Relaxed surfaces of Sc5Ta2B12 (Immm)

Miller indices refer to the conventional cell with roughly a = 3.1 Å, b = 3.5 Å, c = 35.9 Å. A slab's termination, or an adsorbate's site, needn't be the most stable one. Unless it was free, the lattice is the bulk crystal's, which may come from another functional.

A (116) slab (60 B, 25 Sc and 10 Ta atoms), relaxed in r2SCAN:
95
Lattice="4.6652 0 0 -0.7084 19.2552 0 0 0 24.7367" pbc="T T F"
B 0.721 1.767 7.675
B 1.828 4.909 7.657
B 3.635 18.028 7.748
Sc 3.047 2.644 7.762
Sc 1.259 18.907 7.789
Ta 4.186 5.452 7.877
B 2.587 15.044 7.869
Sc 0.21 15.91 7.903
B 1.561 12.054 7.989
Sc 3.842 12.919 8.023
B 0.742 3.458 8.147
B 0.606 9.027 8.14
B 4.33 0.476 8.196
Sc 2.824 9.928 8.161
B 2.571 16.746 8.282
B 1.534 13.765 8.406
Ta 1.822 7.09 8.534
B 0.522 10.779 8.544
B 4.152 7.769 8.657
B 3.231 0.892 9.612
B 4.329 3.932 9.632
B 1.458 17.192 9.703
B 0.428 14.219 9.831
Ta 2.009 4.596 9.929
Sc 0.936 1.754 10.003
B 4.071 11.244 9.959
B 3.072 8.296 10.128
Sc 3.824 18.04 10.08
Sc 2.787 15.058 10.205
B 3.258 2.587 10.304
Sc 1.756 12.086 10.331
B 1.492 18.869 10.365
Sc 0.722 9.137 10.478
B 0.45 15.908 10.478
Ta 4.349 6.287 10.596
B 4.083 12.939 10.602
B 3.058 9.991 10.76
B 2.009 6.961 10.871
B 1.155 0.027 11.789
B 2.224 3.058 11.751
B -0.591 16.334 11.914
Ta -0.12 3.75 12.022
B 3.04 13.374 12.045
Sc 3.49 0.879 12.109
B 2.01 10.42 12.179
Sc 1.743 17.182 12.235
B 0.963 7.459 12.291
B 1.162 1.728 12.445
Sc 0.708 14.221 12.368
Sc -0.326 11.26 12.501
Sc 3.3 8.308 12.628
B -0.593 18.022 12.558
Ta 2.246 5.437 12.715
B 3.042 15.068 12.692
B 2.008 12.108 12.823
B 0.97 9.159 12.948
B -0.099 6.129 12.986
B 0.116 2.225 13.866
B 3.024 18.451 13.977
Ta 2.442 2.9 14.14
B 1.999 15.503 14.135
Sc 1.403 0.05 14.258
B 0.966 12.534 14.259
B 3.533 6.6 14.433
B -0.076 9.573 14.372
Sc -0.339 16.356 14.406
Sc 3.295 13.384 14.532
B 3.718 0.891 14.609
Sc 1.189 7.433 14.734
Sc 2.258 10.402 14.657
Ta 0.116 4.59 14.808
B 2.011 17.198 14.778
B 0.988 14.223 14.905
B -0.041 11.249 15.034
B 2.462 5.255 15.105
B 3.56 8.295 15.124
B 2.638 1.417 16.08
Ta 0.304 2.097 16.203
B 0.895 17.663 16.192
B -0.117 14.677 16.331
B 2.461 8.71 16.541
B 3.511 11.696 16.454
B 1.519 0.16 16.597
B 1.384 5.728 16.589
Sc 3.258 18.513 16.576
Sc 2.24 15.523 16.714
B -0.145 16.387 16.747
Sc 1.207 12.531 16.834
Ta 2.604 3.734 16.86
Sc 0.158 9.535 16.948
B 3.495 13.398 16.867
Sc 3.744 6.543 16.975
B 2.447 10.414 16.989
B 0.297 4.278 17.08
B 1.404 7.42 17.062

A (0 1 13) slab (60 B, 25 Sc and 10 Ta atoms), relaxed in r2SCAN:
95
Lattice="3.1274 0 0 1.5637 28.7855 0 0 0 24.3882" pbc="T T F"
B 3.127 17.928 7.514
B 1.564 22.409 7.487
Sc 1.564 19.827 7.565
Sc 3.127 24.327 7.617
B 3.127 26.898 7.627
Sc 3.127 15.392 7.723
Sc 3.127 0.023 7.78
B 3.127 2.589 7.8
B 1.564 13.546 7.761
Sc 1.564 4.458 7.934
B 1.564 7.129 7.987
Ta 1.564 11.31 7.987
B 1.564 17.369 8.03
B 3.127 21.823 7.962
B 1.564 26.309 8.08
B 1.564 1.988 8.269
Ta 3.127 8.822 8.311
B 3.127 12.986 8.444
B 3.127 6.46 8.48
B 3.127 20.635 9.397
B 1.564 16.24 9.537
B 1.564 25.08 9.482
B 1.564 0.749 9.657
B 3.127 5.215 9.829
Sc 1.564 22.598 9.819
B 1.564 9.676 9.941
Sc 3.127 18.175 9.853
Ta 1.564 13.901 10.007
Sc 3.127 27.055 9.966
Sc 3.127 2.72 10.139
B 1.564 20.107 10.11
B 3.127 24.54 10.178
Sc 1.564 7.139 10.342
B 3.127 15.682 10.325
B 3.127 0.201 10.351
Ta 3.127 11.446 10.416
B 1.564 4.646 10.519
B 3.127 9.048 10.684
B 1.564 19.006 11.571
B 3.127 23.403 11.584
B 1.564 27.832 11.762
B 1.564 3.482 11.927
Ta 1.564 16.591 11.926
Sc 3.127 20.911 11.904
B 1.564 12.338 12.043
Sc 1.564 25.333 12.011
B 3.127 7.907 12.105
Sc 1.564 0.981 12.194
B 3.127 18.409 12.345
B 1.564 22.84 12.283
Sc 3.127 5.413 12.377
Sc 1.564 9.836 12.484
Ta 3.127 14.156 12.462
B 3.127 27.264 12.461
B 3.127 2.915 12.626
B 1.564 7.344 12.805
B 3.127 11.741 12.818
B 1.564 21.698 13.704
B 3.127 26.1 13.869
B 3.127 1.76 14.038
Ta 1.564 19.301 13.972
Sc 3.127 23.607 14.047
B 1.564 15.064 14.063
B 1.564 6.207 14.21
Sc 1.564 28.027 14.249
B 3.127 10.639 14.279
Sc 1.564 3.692 14.422
Ta 3.127 16.846 14.381
B 3.127 21.071 14.448
Sc 1.564 12.571 14.535
Sc 3.127 8.149 14.569
B 1.564 25.532 14.559
B 1.564 1.212 14.731
B 3.127 5.667 14.907
B 3.127 14.507 14.852
B 1.564 10.112 14.992
B 1.564 17.761 15.944
B 1.564 24.287 15.908
Ta 1.564 21.925 16.077
B 3.127 28.759 16.119
B 3.127 4.438 16.309
B 1.564 8.923 16.426
B 3.127 13.378 16.358
Ta 3.127 19.436 16.401
B 3.127 23.618 16.401
Sc 3.127 26.288 16.454
Sc 3.127 1.938 16.608
B 3.127 17.201 16.627
B 1.564 28.157 16.588
Sc 1.564 15.355 16.665
B 1.564 3.849 16.762
Sc 1.564 6.419 16.772
Sc 3.127 10.92 16.823
B 3.127 8.338 16.901
B 1.564 12.819 16.874

A (114) slab (60 B, 25 Sc and 10 Ta atoms), relaxed in r2SCAN with the first 36 atoms held:
95
Lattice="4.6652 0 0 1.8603 18.5428 0 0 0 26.1478" pbc="T T F"
B 5.137 11.829 11.036
B 0.708 2.648 11.06
Sc 3.041 3.549 11.293
Ta 1.757 8.117 11.275
B 0.708 4.415 11.516
B 4.089 8.821 11.457
B 6.186 18.27 11.503
Sc 1.993 0.614 11.732
B 5.137 15.338 11.943
B 4.325 1.485 11.958
Sc 2.805 16.219 12.171
B 4.089 12.411 12.385
B 5.137 17.101 12.399
Sc 1.757 13.282 12.61
B 3.041 9.481 12.826
B 4.089 14.169 12.84
B 4.325 5.075 12.886
Ta 1.993 5.779 13.068
Sc 5.374 10.348 13.05
B 3.277 2.067 13.307
B 3.041 11.248 13.283
Sc 0.945 2.968 13.539
Ta 4.325 7.537 13.522
B 1.993 8.24 13.704
B 4.089 17.689 13.75
B 3.277 3.834 13.763
Sc 4.562 0.034 13.979
B 2.229 0.904 14.204
B 3.041 14.757 14.19
Sc 5.374 15.639 14.418
B 1.993 11.83 14.632
B 3.041 16.52 14.646
Sc 4.325 12.701 14.857
B 2.229 4.494 15.132
B 0.945 8.901 15.073
B 1.993 13.588 15.086
B 4.656 16.514 7.633
Sc 2.352 17.355 7.624
B 3.617 13.547 8.05
Sc 5.928 14.4 8.008
B 4.623 18.086 8.027
B 3.603 15.249 8.276
B 2.686 10.552 8.535
Sc 4.9 11.454 8.456
B 3.915 6.397 8.569
Ta 1.608 6.954 8.718
B 2.598 12.329 8.746
B 2.781 3.312 8.987
Sc 0.473 4.175 8.958
Ta 3.902 8.671 9.145
B 1.745 0.328 9.218
B 2.835 5.029 9.249
B 1.567 9.363 9.187
Sc 4.042 1.231 9.36
B 1.754 2.103 9.673
B 2.531 15.912 9.652
Sc 4.897 16.77 9.963
B 1.493 12.966 10.104
B 2.554 17.691 10.117
Sc 3.845 13.852 10.375
B 5.15 10.061 10.587
B 1.51 14.734 10.552
B 1.76 5.672 10.666
Sc 2.801 10.939 10.843
Ta 4.102 6.36 10.866
Ta 4.548 5.203 15.279
Sc 3.269 9.761 15.268
B 5.637 10.655 15.543
B 1.171 1.504 15.567
Sc 3.507 2.385 15.747
Ta 2.209 6.958 15.718
B 4.552 7.648 15.916
B 1.161 3.268 15.999
B 2 17.107 16.04
Sc 4.311 18.036 16.185
B 0.145 0.365 16.498
B 5.606 14.153 16.477
Sc 3.319 15.035 16.782
B 4.547 11.225 16.904
B 5.611 15.93 16.939
Sc 2.249 12.093 17.228
B 4.569 12.949 17.164
B 3.474 8.299 17.339
B 4.743 3.978 17.384
Ta 2.41 4.656 17.437
Sc 1.164 9.153 17.617
B 3.489 10.024 17.588
B 3.721 1.034 17.857
Ta 4.704 6.374 17.861
B 2.395 6.93 18.014
Sc 1.413 1.887 18.139
B 3.638 2.784 18.06
B 4.605 16.735 18.123
Sc 2.197 17.473 18.525
B 4.55 18.309 18.524

A (112) slab (60 B, 25 Sc and 10 Ta atoms), relaxed in r2SCAN:
95
Lattice="4.6652 0 0 -0.2361 18.1019 0 0 0 25.9412" pbc="T T F"
Sc 3.62 2.557 7.474
B 1.258 1.722 7.597
Sc 2.398 12.271 7.648
B 1.24 3.339 7.792
B 0.134 11.412 7.802
B 0.023 13.065 7.953
Sc 2.287 17.784 8.237
B 1.324 7.332 8.316
B 0.206 0.555 8.403
Ta 3.691 7.902 8.384
B -0.05 16.955 8.396
B 3.657 10.285 8.621
Ta 1.335 9.639 8.67
B 0.215 4.238 8.87
Sc 2.523 5.156 8.931
B 3.634 13.993 9.011
Sc 1.241 14.922 9.021
B 0.26 6.076 9.126
B 3.607 15.841 9.221
B 3.8 1.363 9.677
Sc 1.507 2.241 9.883
B 3.821 3.174 9.906
B 2.597 11.19 9.923
Sc 0.251 12.075 10.091
B 2.582 13.001 10.102
B 3.864 6.846 10.461
B 2.546 16.591 10.508
Ta 1.535 7.57 10.606
B 2.785 0.291 10.733
Sc 0.223 17.513 10.677
Ta 3.865 9.363 10.854
B 1.528 10.09 10.96
B 2.787 3.905 11.19
Sc 0.465 4.817 11.293
B 2.798 5.706 11.439
B 1.518 13.775 11.35
Sc 3.847 14.655 11.433
B 1.514 15.551 11.564
B 1.749 1.052 12.032
Sc 4.077 1.952 12.133
B 0.483 10.919 12.225
B 1.749 2.845 12.255
Sc 2.812 11.815 12.321
B 0.476 12.735 12.435
B 1.755 6.509 12.73
Ta 4.081 7.255 12.832
B 0.469 16.309 12.85
Sc 2.805 17.209 12.971
B 0.712 0.008 13.091
Ta 1.765 9.062 13.109
B 4.091 9.808 13.211
B 0.705 3.582 13.506
Sc 3.034 4.502 13.62
B 0.698 5.398 13.716
B 4.097 13.472 13.687
Sc 1.769 14.365 13.808
B 4.096 15.265 13.909
B 4.332 0.766 14.377
Sc 1.998 1.662 14.508
B 3.048 10.611 14.503
B 4.328 2.542 14.591
Sc 0.715 11.5 14.648
B 3.059 12.412 14.751
B 4.318 6.227 14.982
Ta 1.981 6.954 15.087
B 3.061 16.026 15.209
Ta 4.311 8.747 15.335
Sc 0.721 16.905 15.264
B 3.064 17.828 15.433
B 1.982 9.471 15.48
B 3.264 3.316 15.84
Sc 0.93 4.242 15.851
B 3.249 5.127 16.018
B 2.025 13.143 16.035
Sc 4.339 14.076 16.059
B 2.046 14.953 16.265
B 2.239 0.476 16.72
B 0.921 10.241 16.815
Sc 4.605 1.395 16.92
B 2.212 2.324 16.93
Sc 3.323 11.161 17.01
B 0.965 12.079 17.071
B 2.189 6.032 17.32
Ta 4.511 6.678 17.271
B 0.975 15.762 17.539
B 0.994 17.464 17.545
Ta 2.155 8.415 17.558
B 4.522 8.985 17.626
Sc 3.323 16.635 17.704
B 1.158 3.252 17.988
B 1.047 4.905 18.14
B -0.059 12.977 18.149
Sc 3.448 4.046 18.293
B -0.078 14.595 18.344
Sc 2.226 13.76 18.468

A (110) slab (60 B, 25 Sc and 10 Ta atoms), relaxed in r2SCAN with the first 38 atoms held:
95
Lattice="4.6652 0 0 -2.3326 17.9526 0 0 0 25.3428" pbc="T T F"
Sc 2.569 0 10.931
B 0.236 0.911 10.931
B 0.236 4.535 10.931
Sc 2.569 5.465 10.931
B 0.236 6.36 10.931
B 2.569 11.593 10.931
Sc 0.236 12.488 10.931
B 2.569 13.417 10.931
B -2.096 17.042 10.931
B 3.853 1.818 12.091
Sc 1.521 2.734 12.091
B 3.853 3.634 12.091
B -0.812 7.341 12.091
Ta 1.521 8.068 12.091
Ta -0.812 9.884 12.091
B 1.521 10.611 12.091
B 1.521 14.319 12.091
Sc -0.812 15.218 12.091
B 1.521 16.134 12.091
Sc 0.472 0 13.252
B 2.805 0.911 13.252
B 2.805 4.535 13.252
Sc 0.472 5.465 13.252
B 2.805 6.36 13.252
B 0.472 11.593 13.252
Sc 2.805 12.488 13.252
B 0.472 13.417 13.252
B 0.472 17.042 13.252
B 1.757 1.818 14.412
Sc 4.089 2.734 14.412
B 1.757 3.634 14.412
B 1.757 7.341 14.412
Ta -0.576 8.068 14.412
Ta 1.757 9.884 14.412
B -0.576 10.611 14.412
B -0.576 14.319 14.412
Sc 1.757 15.218 14.412
B -0.576 16.134 14.412
Sc 1.047 2.748 7.386
Sc -1.286 15.204 7.386
B 3.316 1.939 7.616
B 3.338 3.559 7.614
B 3.423 7.553 7.602
Ta 1.138 8.121 7.629
Ta -1.194 9.831 7.629
B 1.091 10.4 7.602
B 1.005 14.394 7.614
B 0.984 16.013 7.616
Sc 4.602 0 8.515
Sc -0.037 5.483 8.531
Sc 2.296 12.47 8.531
B 2.299 0.892 8.564
B 2.325 4.581 8.579
B 2.371 6.404 8.591
B 0.039 11.549 8.591
B -0.007 13.372 8.579
B -0.033 17.061 8.564
B 1.27 1.823 9.737
B 1.272 3.652 9.739
B -1.061 14.3 9.739
B -1.062 16.13 9.737
Sc 3.629 2.735 9.821
B 1.306 7.348 9.814
Ta -1.024 8.079 9.847
Ta 1.308 9.873 9.847
B -1.027 10.605 9.814
Sc 1.296 15.217 9.821
Sc 3.033 0 15.526
Sc 3.032 5.467 15.49
Sc 0.699 12.485 15.49
B 0.719 0.922 15.61
B 0.702 4.548 15.58
B 0.694 6.38 15.554
B 3.027 11.572 15.554
B -1.63 13.404 15.58
B -1.613 17.03 15.61
Ta 1.98 8.07 16.622
Ta -0.352 9.882 16.622
B -0.358 7.436 16.748
B 1.974 10.516 16.748
B 4.346 1.866 16.791
B -0.337 3.685 16.781
B 1.996 14.267 16.781
B 2.014 16.087 16.791
Sc 2.038 2.773 16.855
Sc -0.295 15.18 16.855
B 3.337 0.806 17.729
B 3.271 4.735 17.721
B 3.17 6.395 17.679
B 0.837 11.558 17.679
B 0.938 13.217 17.721
B 1.004 17.146 17.729
Sc 0.938 0 17.948
Sc 0.897 5.56 17.924
Sc -1.436 12.393 17.924

A (110) slab (120 B, 50 Sc and 20 Ta atoms), relaxed in r2SCAN:
190
Lattice="4.6652 0 0 0 35.9051 0 0 0 26.5031" pbc="T T F"
Sc 3.393 20.654 7.358
Sc 1.06 33.203 7.358
B 1.032 19.842 7.589
B 1.019 21.471 7.573
B 1.099 25.503 7.565
Ta 3.479 26.075 7.59
Ta 1.146 27.783 7.59
B 3.432 28.355 7.565
B 3.351 32.387 7.573
B 3.365 34.016 7.589
Sc 4.622 0.048 8.485
Sc 2.29 17.905 8.485
B 4.64 18.792 8.535
B 4.66 22.502 8.525
Sc 2.296 23.415 8.466
B 0.044 24.348 8.542
B 2.376 29.51 8.542
Sc 4.629 30.442 8.466
B 2.327 31.356 8.525
B 2.307 35.065 8.535
Sc 0.049 5.591 8.616
Sc 2.381 12.362 8.616
B 2.284 0.848 8.751
B 2.343 4.76 8.813
B 0.011 13.192 8.813
B 4.616 17.105 8.751
B 2.44 6.417 8.879
B 0.107 11.535 8.879
Sc 3.568 2.784 9.631
Sc 1.236 15.169 9.631
B 1.272 1.845 9.712
B 1.29 3.703 9.738
B 3.623 14.25 9.738
B 3.604 16.108 9.712
B 3.571 19.759 9.696
B 3.597 21.585 9.689
B 1.264 32.272 9.689
B 1.238 34.098 9.696
B 1.301 7.445 9.827
B 3.633 10.507 9.827
Sc 1.28 20.656 9.789
B 3.644 25.288 9.771
Ta 1.314 26.027 9.81
Ta 3.646 27.831 9.81
B 1.311 28.57 9.771
Sc 3.612 33.202 9.789
Ta 3.625 8.076 9.956
Ta 1.292 9.876 9.956
Sc 2.557 -0.003 10.939
B 0.212 0.934 10.891
B 0.235 4.551 10.945
B 2.568 13.401 10.945
B 2.545 17.019 10.891
Sc 0.225 17.955 10.939
B 2.553 18.835 10.882
B 2.562 22.478 10.869
Sc 0.242 23.391 10.86
B 2.572 24.289 10.884
B 0.24 29.569 10.884
Sc 2.575 30.467 10.86
B 0.23 31.38 10.869
B 0.22 35.023 10.882
B 0.247 6.38 11.002
B 2.579 11.573 11.002
Sc 2.573 5.472 11.059
Sc 0.24 12.481 11.059
B 3.843 1.829 12.071
Sc 1.508 2.737 12.054
B 3.839 3.619 12.085
B 1.506 14.333 12.085
Sc 3.841 15.216 12.054
B 1.51 16.124 12.071
B 1.518 19.759 12.072
Sc 3.848 20.664 12.056
B 1.523 21.566 12.062
B 1.535 25.26 12.059
Ta 3.857 26.015 12.057
Ta 1.525 27.843 12.057
B 3.867 28.598 12.059
B 3.855 32.292 12.062
Sc 1.515 33.193 12.056
B 3.85 34.099 12.072
B 3.844 7.329 12.169
Ta 1.517 8.063 12.171
Ta 3.849 9.889 12.171
B 1.512 10.623 12.169
B 2.799 0.909 13.247
B 0.466 17.043 13.247
B 0.48 22.461 13.208
Sc 2.809 23.391 13.206
B 0.471 24.294 13.18
B 2.804 29.564 13.18
Sc 0.476 30.467 13.206
B 2.812 31.397 13.208
Sc 0.472 0 13.252
B 2.797 4.508 13.295
Sc 0.468 5.438 13.297
B 2.806 6.341 13.323
B 0.473 11.611 13.323
Sc 2.801 12.514 13.297
B 0.465 13.444 13.295
Sc 2.805 17.953 13.252
B 0.478 18.862 13.256
B 2.811 34.996 13.256
B 4.098 25.282 14.334
Ta 1.761 26.016 14.332
Ta 4.093 27.842 14.332
B 1.765 28.576 14.334
B 1.76 1.806 14.431
Sc 4.094 2.712 14.447
B 1.755 3.613 14.441
B 1.742 7.307 14.444
Ta 4.085 8.062 14.446
Ta 1.752 9.891 14.446
B 4.075 10.645 14.444
B 4.087 14.34 14.441
Sc 1.762 15.241 14.447
B 4.092 16.146 14.431
B 4.1 19.781 14.433
Sc 1.769 20.689 14.449
B 4.104 21.572 14.418
B 1.771 32.286 14.418
Sc 4.102 33.168 14.449
B 1.767 34.077 14.433
Sc 0.704 23.425 15.444
Sc 3.037 30.433 15.444
B 3.031 24.333 15.501
B 0.698 29.525 15.501
Sc 3.053 0.003 15.564
B 0.725 0.883 15.621
B 0.715 4.525 15.634
Sc 3.035 5.438 15.643
B 0.705 6.336 15.62
B 3.037 11.616 15.62
Sc 0.703 12.514 15.643
B 3.048 13.428 15.634
B 3.057 17.07 15.621
Sc 0.72 17.95 15.564
B 3.065 18.886 15.612
B 3.042 22.504 15.558
B 0.71 31.354 15.558
B 0.732 34.971 15.612
Ta 4.318 26.029 16.547
Ta 1.985 27.829 16.547
Sc 1.998 2.703 16.714
B 4.298 7.335 16.732
Ta 1.964 8.074 16.693
Ta 4.296 9.878 16.693
B 1.966 10.617 16.732
Sc 4.33 15.249 16.714
B 1.976 25.398 16.676
B 4.309 28.46 16.676
B 4.372 1.807 16.807
B 4.346 3.633 16.814
B 2.013 14.32 16.814
B 2.039 16.146 16.807
B 2.005 19.797 16.791
B 1.987 21.655 16.765
B 4.319 32.202 16.765
B 4.338 34.06 16.791
Sc 4.374 20.736 16.872
Sc 2.042 33.121 16.872
B 0.837 24.37 17.624
B 3.17 29.488 17.624
B 0.934 22.713 17.69
B 3.266 31.145 17.69
B 0.993 18.8 17.752
B 3.326 35.057 17.752
Sc 3.228 23.543 17.887
Sc 0.896 30.315 17.887
B 3.303 0.84 17.968
B 3.282 4.55 17.978
Sc 0.981 5.463 18.037
B 3.233 6.395 17.961
B 0.901 11.557 17.961
Sc 3.313 12.49 18.037
B 0.95 13.403 17.978
B 0.97 17.113 17.968
Sc 3.32 18 18.018
Sc 0.987 35.858 18.018
B 2.245 1.889 18.914
B 2.258 3.518 18.93
B 2.178 7.55 18.938
Ta 4.464 8.122 18.913
Ta 2.131 9.83 18.913
B 4.51 10.402 18.938
B 4.591 14.434 18.93
B 4.577 16.063 18.914
Sc 4.549 2.702 19.145
Sc 2.217 15.251 19.145

A (114) slab (120 B, 50 Sc and 20 Ta atoms), relaxed in r2SCAN:
190
Lattice="4.6652 0 0 -0.9446 37.0856 0 0 0 26.1337" pbc="T T F"
Sc -0.773 37.081 7.214
B 2.423 0.87 7.6
B 0.273 33.17 7.672
Sc 2.617 33.967 7.692
B 3.145 14.927 8.014
Sc 0.835 15.73 8.029
B 0.171 34.792 7.963
Sc 1.596 31.042 8.148
B -0.616 30.141 8.245
B 3.453 7.723 8.344
Sc -0.234 12.774 8.394
B 3.099 16.589 8.39
B 0.63 26.005 8.351
B -0.722 31.912 8.387
Ta 1.147 8.28 8.524
B 2.216 11.87 8.459
Ta 2.988 26.569 8.496
B 2.327 4.595 8.629
Sc 0.016 5.481 8.63
B 2.458 18.277 8.559
B 1.328 1.478 8.741
B 2.125 13.63 8.69
B -0.491 22.883 8.792
Sc 1.849 23.777 8.753
Sc 3.622 2.477 8.903
Ta 0.618 28.287 8.921
B 2.944 28.971 8.948
B 2.374 6.32 8.96
Ta 3.444 9.97 9.036
B -0.452 24.633 9.04
B 1.107 10.658 9.096
B 3.075 19.833 9.185
Sc 0.79 20.807 9.195
B -0.776 35.598 9.196
B 1.317 3.366 9.252
Sc 1.606 36.459 9.436
B 3.121 21.684 9.456
B 0.212 0.313 9.655
B 2.863 32.6 9.739
B 2.079 17.075 9.766
Sc -0.21 17.956 9.869
Sc 0.551 33.5 9.989
B 1.031 14.202 10.071
B 2.863 34.405 10.134
B 2.091 18.812 10.193
B 1.869 29.707 10.326
B 1.295 6.914 10.4
Sc 3.382 15.064 10.368
B 3.142 25.314 10.445
B 0.025 11.308 10.518
Sc -0.477 30.595 10.55
B 0.221 3.854 10.625
Ta 3.637 7.604 10.635
B 1.023 15.93 10.567
Ta 0.818 26.01 10.645
B 1.854 31.479 10.709
Sc 2.345 12.178 10.791
B 2.062 22.293 10.84
B 3.835 0.906 11.006
Sc 2.581 4.769 10.952
B 0.013 13.043 10.992
Sc -0.24 23.199 11.112
Ta 3.155 27.786 11.077
Sc 1.504 1.801 11.229
B 0.232 5.623 11.176
Ta 1.306 9.352 11.161
B 2.083 24.071 11.296
B 0.814 28.495 11.252
B 3.629 10.052 11.375
B 1.014 19.422 11.423
B 3.84 2.645 11.488
B 1.847 35.027 11.492
Sc 3.369 20.308 11.581
Sc -0.483 35.911 11.702
B 1.032 21.159 11.791
B -0.01 16.514 11.937
B 1.846 36.809 11.914
B 0.812 32.104 12.046
Sc 2.325 17.369 12.186
Sc 3.143 32.973 12.238
B 3.634 13.608 12.377
B -0.014 18.257 12.36
B 0.803 33.865 12.433
B 3.855 6.222 12.577
Sc 1.292 14.466 12.607
B -0.226 29.187 12.59
B 1.047 24.746 12.664
Ta 1.509 6.946 12.793
B 2.581 10.675 12.752
Ta 3.368 25.477 12.839
Sc 2.106 30.071 12.804
B 2.782 3.203 12.873
B 3.628 15.341 12.852
Sc 0.25 11.546 13.014
B -0.221 30.963 12.994
Sc 0.458 4.093 13.12
B -0.016 21.761 13.139
B 1.746 0.298 13.282
Ta 3.864 8.693 13.341
B 2.592 12.436 13.261
Sc 2.323 22.653 13.33
Ta 1.061 27.248 13.295
B 2.792 4.964 13.382
Sc 4.082 1.173 13.527
B -0.01 23.538 13.544
B 3.382 27.978 13.469
B 1.519 9.417 13.557
B 3.626 18.859 13.701
B 1.739 2.031 13.757
B -0.222 34.467 13.774
Sc 1.286 19.751 13.896
Sc 2.104 35.355 13.948
B 3.617 20.62 14.088
B 2.583 15.915 14.22
B -0.226 36.21 14.197
B 3.397 31.565 14.343
Sc 0.247 16.813 14.431
B 1.534 12.994 14.646
B 2.582 17.697 14.642
Sc 1.06 32.416 14.553
B 3.415 33.303 14.711
B 1.744 5.586 14.759
B 2.347 28.653 14.838
Sc 3.869 13.837 14.905
B 3.615 24.229 14.882
Ta 4.067 6.286 14.973
B 0.476 10.015 14.958
Sc 0.004 29.525 15.022
B 0.695 2.595 15.142
B 1.538 14.732 15.128
Ta 1.274 24.939 15.057
Sc 2.793 10.869 15.182
Sc 3.029 3.46 15.342
B 2.367 30.431 15.294
B 2.575 21.245 15.425
Ta 1.737 8.034 15.499
B 0.487 11.785 15.509
Ta 3.611 26.714 15.489
B 0.683 4.331 15.616
Sc 0.241 22.129 15.584
B 3.406 36.794 15.567
B 4.078 8.724 15.734
B 1.287 27.41 15.688
Sc 1.991 0.575 15.765
B 2.56 23.017 15.807
B 2.338 33.912 15.941
B 1.566 18.319 16
B 4.343 1.437 16.062
Sc 3.878 19.224 16.145
Sc -0.026 34.768 16.264
B 1.566 20.124 16.395
B 2.35 35.649 16.368
B 0.496 15.326 16.479
Sc 2.823 16.265 16.698
B 1.308 31.04 16.678
B 4.057 12.273 16.881
B 0.54 17.126 16.937
Sc 3.639 31.917 16.939
B 1.354 32.892 16.949
B 4.266 4.98 17.038
Ta 1.93 5.669 17.097
B 0.216 28.091 17.094
B 2.999 9.318 17.174
Sc 1.752 13.161 17.231
B 1.485 23.753 17.185
Ta 3.811 24.438 17.213
B 0.255 29.841 17.342
B 3.248 2.009 17.444
B 4.046 14.16 17.393
Sc 2.58 28.947 17.381
Sc 0.692 10.158 17.504
B 3.047 11.044 17.504
Ta 4.227 7.359 17.61
Ta 1.441 26.155 17.637
B 1.971 34.447 17.575
Sc 0.942 2.865 17.74
B 3.158 3.768 17.674
B 0.485 20.812 17.746
B 1.33 36.135 17.743
B 1.92 7.916 17.789
B 3.799 26.719 17.783
B 0.38 22.583 17.889
Sc 2.833 21.682 17.985
B 2.229 0.712 18.12
Sc 3.594 36.994 18.105
B -0.408 17.932 18.17
Sc 1.812 18.758 18.442
B 2.95 14.768 18.533
B 4.156 19.554 18.462
Sc 0.537 15.643 18.919
